Relaxed structures from a DFT study of AlAs (F-43m); in tension along [110]

They can include metastable forms, forms that only their symmetry keeps from distorting, and reference structures, such as a clean host or a free molecule. Many lattices were held, and may come from another functional.

The crystal (AlAs), relaxed in r2SCAN with its tensile strain held at 1% and its other strains free:
{"group": "Imm2", "cell": {"a": 4.013, "b": 4.053, "c": 5.649}, "sites": [["Al", "2a", 0, 0, 0.9993], ["As", "2b", 0, 0.5, 0.7507]]}

The crystal (AlAs), relaxed in r2SCAN with its tensile strain held at 2.5% and its other strains free:
{"group": "Imm2", "cell": {"a": 4.012, "b": 4.113, "c": 5.607}, "sites": [["Al", "2a", 0, 0, 0.9982], ["As", "2b", 0, 0.5, 0.7518]]}

The crystal (AlAs), relaxed in r2SCAN with its tensile strain held at 5% and its other strains free:
{"group": "Imm2", "cell": {"a": 4.012, "b": 4.214, "c": 5.538}, "sites": [["Al", "2a", 0, 0, 0.9966], ["As", "2b", 0, 0.5, 0.7534]]}

The crystal (AlAs), relaxed in r2SCAN with its tensile strain held at 7.5% and its other strains free:
{"group": "Imm2", "cell": {"a": 4.014, "b": 4.314, "c": 5.458}, "sites": [["Al", "2a", 0, 0, 0.9949], ["As", "2b", 0, 0.5, 0.7551]]}

The crystal (AlAs), relaxed in r2SCAN with its tensile strain held at 10% and its other strains free:
{"group": "Imm2", "cell": {"a": 4.015, "b": 4.414, "c": 5.384}, "sites": [["Al", "2a", 0, 0, 0.9933], ["As", "2b", 0, 0.5, 0.7567]]}

The crystal (AlAs), relaxed in r2SCAN with its tensile strain held at 12.5% and its other strains free:
{"group": "Imm2", "cell": {"a": 4.018, "b": 4.515, "c": 5.299}, "sites": [["Al", "2a", 0, 0, 0.9918], ["As", "2b", 0, 0.5, 0.7582]]}

The crystal (AlAs), relaxed in r2SCAN with its tensile strain held at 15% and its other strains free:
{"group": "Imm2", "cell": {"a": 4.021, "b": 4.615, "c": 5.217}, "sites": [["Al", "2a", 0, 0, 0.9902], ["As", "2b", 0, 0.5, 0.7598]]}

The crystal (AlAs), relaxed in r2SCAN with its tensile strain held at 17.5% and its other strains free:
{"group": "Imm2", "cell": {"a": 4.024, "b": 4.715, "c": 5.128}, "sites": [["Al", "2a", 0, 0, 0.9886], ["As", "2b", 0, 0.5, 0.7614]]}

The crystal (AlAs), relaxed in r2SCAN with its tensile strain held at 20% and its other strains free:
{"group": "Imm2", "cell": {"a": 4.027, "b": 4.816, "c": 5.038}, "sites": [["Al", "2a", 0, 0, 0.9869], ["As", "2b", 0, 0.5, 0.7631]]}

The crystal (AlAs), relaxed in r2SCAN with its tensile strain held at 22.5% and its other strains free:
{"group": "Imm2", "cell": {"a": 4.028, "b": 4.916, "c": 4.944}, "sites": [["Al", "2a", 0, 0, 0.985], ["As", "2b", 0, 0.5, 0.765]]}

The crystal (AlAs), relaxed in r2SCAN with its tensile strain held at 25% and its other strains free:
{"group": "Imm2", "cell": {"a": 4.028, "b": 5.016, "c": 4.844}, "sites": [["Al", "2a", 0, 0, 0.9828], ["As", "2b", 0, 0.5, 0.7672]]}

The crystal (AlAs), relaxed in r2SCAN with its tensile strain held at 30% and its other strains free:
{"group": "Imm2", "cell": {"a": 4.016, "b": 5.217, "c": 4.612}, "sites": [["Al", "2a", 0, 0, 0.9759], ["As", "2b", 0, 0.5, 0.7741]]}

The crystal (AlAs), relaxed in r2SCAN with its tensile strain held at 31.25% and its other strains free:
{"group": "Imm2", "cell": {"a": 4.002, "b": 5.267, "c": 4.465}, "sites": [["Al", "2a", 0, 0, 0.9694], ["As", "2b", 0, 0.5, 0.7806]]}

The crystal (AlAs), relaxed in r2SCAN with its tensile strain held at 30% and its other strains free:
{"group": "Imm2", "cell": {"a": 4.01, "b": 5.217, "c": 4.569}, "sites": [["Al", "2a", 0, 0, 0.9735], ["As", "2b", 0, 0.5, 0.7765]]}

The crystal (AlAs), relaxed in r2SCAN with its tensile strain held at 28.75% and its other strains free:
{"group": "Imm2", "cell": {"a": 4.017, "b": 5.167, "c": 4.643}, "sites": [["Al", "2a", 0, 0, 0.9763], ["As", "2b", 0, 0.5, 0.7737]]}

The crystal (AlAs), relaxed in r2SCAN with its tensile strain held at 27.5% and its other strains free:
{"group": "Imm2", "cell": {"a": 4.021, "b": 5.117, "c": 4.717}, "sites": [["Al", "2a", 0, 0, 0.9788], ["As", "2b", 0, 0.5, 0.7712]]}

The crystal (AlAs), relaxed in r2SCAN with its tensile strain held at 29.37% and its other strains free:
{"group": "Imm2", "cell": {"a": 4.014, "b": 5.192, "c": 4.604}, "sites": [["Al", "2a", 0, 0, 0.975], ["As", "2b", 0, 0.5, 0.775]]}

The crystal (AlAs), relaxed in r2SCAN with its tensile strain held at 28.12% and its other strains free:
{"group": "Imm2", "cell": {"a": 4.019, "b": 5.141, "c": 4.682}, "sites": [["Al", "2a", 0, 0, 0.9777], ["As", "2b", 0, 0.5, 0.7723]]}

The crystal (AlAs), relaxed in PBEsol with its tensile strain held at 1% and its other strains free:
{"group": "Imm2", "cell": {"a": 4.013, "b": 4.053, "c": 5.647}, "sites": [["Al", "2a", 0, 0, 0.9993], ["As", "2b", 0, 0.5, 0.7507]]}

The crystal (AlAs), relaxed in PBEsol with its tensile strain held at 2.5% and its other strains free:
{"group": "Imm2", "cell": {"a": 4.011, "b": 4.113, "c": 5.603}, "sites": [["Al", "2a", 0, 0, 0.9981], ["As", "2b", 0, 0.5, 0.7519]]}

The crystal (AlAs), relaxed in PBEsol with its tensile strain held at 5% and its other strains free:
{"group": "Imm2", "cell": {"a": 4.011, "b": 4.214, "c": 5.526}, "sites": [["Al", "2a", 0, 0, 0.9962], ["As", "2b", 0, 0.5, 0.7538]]}

The crystal (AlAs), relaxed in PBEsol with its tensile strain held at 7.5% and its other strains free:
{"group": "Imm2", "cell": {"a": 4.012, "b": 4.314, "c": 5.444}, "sites": [["Al", "2a", 0, 0, 0.9944], ["As", "2b", 0, 0.5, 0.7556]]}

The crystal (AlAs), relaxed in PBEsol with its tensile strain held at 10% and its other strains free:
{"group": "Imm2", "cell": {"a": 4.014, "b": 4.414, "c": 5.358}, "sites": [["Al", "2a", 0, 0, 0.9926], ["As", "2b", 0, 0.5, 0.7574]]}

The crystal (AlAs), relaxed in PBEsol with its tensile strain held at 12.5% and its other strains free:
{"group": "Imm2", "cell": {"a": 4.018, "b": 4.515, "c": 5.262}, "sites": [["Al", "2a", 0, 0, 0.9907], ["As", "2b", 0, 0.5, 0.7593]]}

The crystal (AlAs), relaxed in PBEsol with its tensile strain held at 15% and its other strains free:
{"group": "Imm2", "cell": {"a": 4.023, "b": 4.615, "c": 5.164}, "sites": [["Al", "2a", 0, 0, 0.9887], ["As", "2b", 0, 0.5, 0.7613]]}

The crystal (AlAs), relaxed in PBEsol with its tensile strain held at 17.5% and its other strains free:
{"group": "Imm2", "cell": {"a": 4.027, "b": 4.715, "c": 5.055}, "sites": [["Al", "2a", 0, 0, 0.9865], ["As", "2b", 0, 0.5, 0.7635]]}

The crystal (AlAs), relaxed in PBEsol with its tensile strain held at 22.5% and its other strains free:
{"group": "Imm2", "cell": {"a": 4.027, "b": 4.916, "c": 4.708}, "sites": [["Al", "2a", 0, 0, 0.9773], ["As", "2b", 0, 0.5, 0.7727]]}

The crystal (AlAs), relaxed in PBEsol with its tensile strain held at 25% and its other strains free:
{"group": "Imm2", "cell": {"a": 4.003, "b": 5.016, "c": 4.388}, "sites": [["Al", "2a", 0, 0, 0.9633], ["As", "2b", 0, 0.5, 0.7867]]}

The crystal (AlAs), relaxed in PBEsol with its tensile strain held at 20% and its other strains free:
{"group": "Imm2", "cell": {"a": 4.027, "b": 4.816, "c": 4.899}, "sites": [["Al", "2a", 0, 0, 0.9826], ["As", "2b", 0, 0.5, 0.7674]]}

The crystal (AlAs), relaxed in RPBE with its tensile strain held at 1% and its other strains free:
{"group": "Imm2", "cell": {"a": 4.078, "b": 4.12, "c": 5.743}, "sites": [["Al", "2a", 0, 0, 0.9993], ["As", "2b", 0, 0.5, 0.7507]]}

The crystal (AlAs), relaxed in RPBE with its tensile strain held at 2.5% and its other strains free:
{"group": "Imm2", "cell": {"a": 4.077, "b": 4.181, "c": 5.704}, "sites": [["Al", "2a", 0, 0, 0.9983], ["As", "2b", 0, 0.5, 0.7517]]}

The crystal (AlAs), relaxed in RPBE with its tensile strain held at 5% and its other strains free:
{"group": "Imm2", "cell": {"a": 4.077, "b": 4.283, "c": 5.638}, "sites": [["Al", "2b", 0, 0.5, 0.9968], ["As", "2a", 0, 0, 0.7532]]}

The crystal (AlAs), relaxed in RPBE with its tensile strain held at 7.5% and its other strains free:
{"group": "Imm2", "cell": {"a": 4.078, "b": 4.385, "c": 5.57}, "sites": [["Al", "2b", 0, 0.5, 0.9953], ["As", "2a", 0, 0, 0.7547]]}

The crystal (AlAs), relaxed in RPBE with its tensile strain held at 10% and its other strains free:
{"group": "Imm2", "cell": {"a": 4.077, "b": 4.487, "c": 5.497}, "sites": [["Al", "2a", 0, 0, 0.9939], ["As", "2b", 0, 0.5, 0.7561]]}

The crystal (AlAs), relaxed in RPBE with its tensile strain held at 12.5% and its other strains free:
{"group": "Imm2", "cell": {"a": 4.078, "b": 4.589, "c": 5.422}, "sites": [["Al", "2b", 0, 0.5, 0.9925], ["As", "2a", 0, 0, 0.7575]]}

The crystal (AlAs), relaxed in RPBE with its tensile strain held at 15% and its other strains free:
{"group": "Imm2", "cell": {"a": 4.08, "b": 4.691, "c": 5.344}, "sites": [["Al", "2a", 0, 0, 0.991], ["As", "2b", 0, 0.5, 0.759]]}

The crystal (AlAs), relaxed in RPBE with its tensile strain held at 17.5% and its other strains free:
{"group": "Imm2", "cell": {"a": 4.082, "b": 4.793, "c": 5.263}, "sites": [["Al", "2b", 0, 0.5, 0.9896], ["As", "2a", 0, 0, 0.7604]]}

The crystal (AlAs), relaxed in RPBE with its tensile strain held at 20% and its other strains free:
{"group": "Imm2", "cell": {"a": 4.084, "b": 4.895, "c": 5.18}, "sites": [["Al", "2b", 0, 0.5, 0.988], ["As", "2a", 0, 0, 0.762]]}

The crystal (AlAs), relaxed in RPBE with its tensile strain held at 22.5% and its other strains free:
{"group": "Imm2", "cell": {"a": 4.084, "b": 4.997, "c": 5.091}, "sites": [["Al", "2a", 0, 0, 0.9863], ["As", "2b", 0, 0.5, 0.7637]]}

The crystal (AlAs), relaxed in RPBE with its tensile strain held at 27.5% and its other strains free:
{"group": "Imm2", "cell": {"a": 4.078, "b": 5.201, "c": 4.811}, "sites": [["Al", "2a", 0, 0, 0.9789], ["As", "2b", 0, 0.5, 0.7711]]}

The crystal (AlAs), relaxed in RPBE with its tensile strain held at 30% and its other strains free:
{"group": "Imm2", "cell": {"a": 4.067, "b": 5.303, "c": 4.641}, "sites": [["Al", "2a", 0, 0, 0.9732], ["As", "2b", 0, 0.5, 0.7768]]}

The crystal (AlAs), relaxed in RPBE with its tensile strain held at 25% and its other strains free:
{"group": "Imm2", "cell": {"a": 4.083, "b": 5.099, "c": 4.976}, "sites": [["Al", "2b", 0, 0.5, 0.9835], ["As", "2a", 0, 0, 0.7665]]}
